PbMg2As2O8 (R-3)

PbMg2As2O8 was derived from BaMg2As2O8 (R-3; itself a constructed crystal) by replacing Ba by Pb.

We optimised the atoms and lattice with plane-wave HSE06 in VASP, keeping the symmetry. For comparison we relaxed it with r2SCAN (VASP) and the machine-learned potential SevenNet-0.

Computing times, on virtual CPUs of a shared Intel Xeon server
Method | k-points | One run
HSE06 (VASP) | 3×3×3 | 5.4 min on 8 CPUs
r2SCAN (VASP) | 6×6×6 | 2.9 min on 2 CPUs
LAK (VASP) | 6×6×6 | 6.7 min on 2 CPUs
TASK (VASP) | 6×6×6 | 4.2 min on 1 CPU
revM06 (VASP) | 3×3×3 | 14 min on 16 CPUs
HSE06+BSE (VASP) | 5×5×5 | 12 min on 16 CPUs
SevenNet-0 | n/a | under 1 s on 1 CPU
One run is the wall time to compute the 13-atom cell from scratch, at fixed geometry with those k-points, plus any analysis of its bands, orbitals and charges, which differs between methods. Semilocal runs correct the energies, forces and stresses of HSE06 (VASP) and revM06 (VASP) for a coarse k-mesh, and a single run's time leaves them out. The time of a method with +BSE in its name includes its semilocal bands and screening, but not the run whose gap it borrows.

A machine-learned potential finds that this structure, once disturbed, distorts and gains at least 16 meV per atom. Spin-orbit coupling is left out of the properties listed below, though the crystal holds Pb. The HSE06 k-mesh is coarse, which can put its gap about 0.05 eV off.

The crystal is trigonal (R-3). Its primitive cell in extended XYZ format, in Å:
13
Lattice="4.986 0 0 -2.493 -4.318 0 0 2.8786 -7.5407" pbc="T T T"
O 0 -2.879 -0.365
O 2.493 1.439 -7.176
O 1.74 0.015 -4.951
O 0.753 -1.454 -2.589
O -0.857 -1.514 -4.951
O 3.35 0.075 -2.589
O 4.103 1.499 -4.951
O -1.61 -2.939 -2.589
Mg 0 0 -3.866
Mg 2.493 -1.439 -3.675
As 0 -2.879 -2.031
As 2.493 1.439 -5.51
Pb 0 0 0

Band gap (eV): HSE06 gives 5.17, r2SCAN gives 4.26
Formation energy (eV/atom): HSE06 gives −1.853, r2SCAN gives −1.996, SevenNet-0 gives −1.796
Volume per atom (Å³): HSE06 gives 12.49, r2SCAN gives 12.21, SevenNet-0 gives 13.01
Bulk modulus (GPa): SevenNet-0 gives 60
Harmonic-mean electron mass (m_e): r2SCAN gives 0.664

In HSE06 the gap is indirect. revM06 typically makes a semiconductor's gap 1.3 eV too wide. The hybrid revM06 in the program VASP disagrees on the band gap, giving 7.21 eV. Excitons were added by the Bethe-Salpeter equation (HSE06+BSE, in VASP), on PBEsol bands moved rigidly to the gap of HSE06. In tests, such excitons' binding energies lay up to 35% above those of published calculations. The ions are held still. In a polar crystal their screening weakens the real binding, at times severalfold if it is well under 1 eV. The equation's k-mesh and limited bands can put its refractive index 5% off, or 10% near the absorption edge. HSE06's gap is often 1 to 3 eV too narrow in a wide-gap crystal, and about 1 eV in a thin film, which puts the excitons too low by as much, and an index up to 15% too high. In HSE06+BSE, the lowest direct exciton's binding energy is 0.85 eV, the lowest bright exciton's energy is 4.66 eV and the mean refractive index at 589 nm is 2.06. The binding energy counts from the smallest direct gap, and that exciton is bright.

At 0 K, SevenNet-0 finds it unstable, with imaginary vibration at the zone centre (down to 85i cm⁻¹).